Relaxed structures from a DFT study of these cases:
- the sublimation CdCl2(s) → CdCl2(g); layered structure, 1 formula unit per primitive cell
- the sublimation 2 CdCl2(s) → Cd2Cl4(g); layered structure, 1 formula unit per primitive cell
- gaseous CdCl2 in the saturated vapor over solid CdCl2; layered structure, 1 formula unit per primitive cell
- gaseous Cd2Cl4 in the saturated vapor over solid CdCl2; layered structure, 1 formula unit per primitive cell
- gaseous Cd2Cl4, the dimer of CdCl2; 1 formula unit per primitive cell

They can include metastable forms, forms that only their symmetry keeps from distorting, and reference structures, such as a clean host or a free molecule. Many lattices were held, and may come from another functional.

The crystal (CdCl2), relaxed in rev-vdW-DF2 with the lattice free:
{"group": "R-3m", "cell": {"a": 3.866, "c": 17.527}, "sites": [["Cd", "3a", 0, 0, 0], ["Cl", "6c", 0, 0, 0.2508]]}

A free molecule (1 Cd and 2 Cl atoms), relaxed in rev-vdW-DF2:
3
pbc="F F F"
Cl -1.379 1.524 -0.984
Cl 1.379 -1.523 0.984
Cd 0 0 0

A free molecule (2 Cd and 4 Cl atoms), relaxed in rev-vdW-DF2:
6
pbc="F F F"
Cl 2.043 -2.888 -2.044
Cl -2.043 2.888 2.044
Cl 0.162 -0.937 1.486
Cl -0.162 0.937 -1.486
Cd 0.89 -1.258 -0.89
Cd -0.89 1.258 0.89
